Relaxed surfaces of SnSe2Ca4S3 (Cmcm)

Miller indices refer to the conventional cell with roughly a = 4.1 Å, b = 58.1 Å, c = 4.1 Å. A slab's termination, or an adsorbate's site, needn't be the most stable one. Unless it was free, the lattice is the bulk crystal's, which may come from another functional.

A (010) slab (8 Ca, 6 S, 4 Se and 2 Sn atoms), relaxed in r2SCAN with the first 12 atoms held:
20
Lattice="4.1069 0 0 0 4.1099 0 0 0 40.956" pbc="T T F"
S 2.053 1.027 13.402
Ca 0 3.082 13.422
Ca 2.053 1.027 16.232
S 0 3.082 16.238
S 2.053 1.027 19.063
Ca 0 3.082 19.065
Ca 2.053 1.027 21.891
S 0 3.082 21.893
S 2.053 1.027 24.718
Ca 0 3.082 24.724
Ca 2.053 1.027 27.534
S 0 3.082 27.554
Se 2.053 1.027 7.64
Sn 0 3.082 7.562
Ca 2.053 1.027 10.508
Se 0 3.082 10.465
Ca 0 3.082 30.448
Se 2.053 1.027 30.491
Se 0 3.082 33.316
Sn 2.053 1.027 33.394
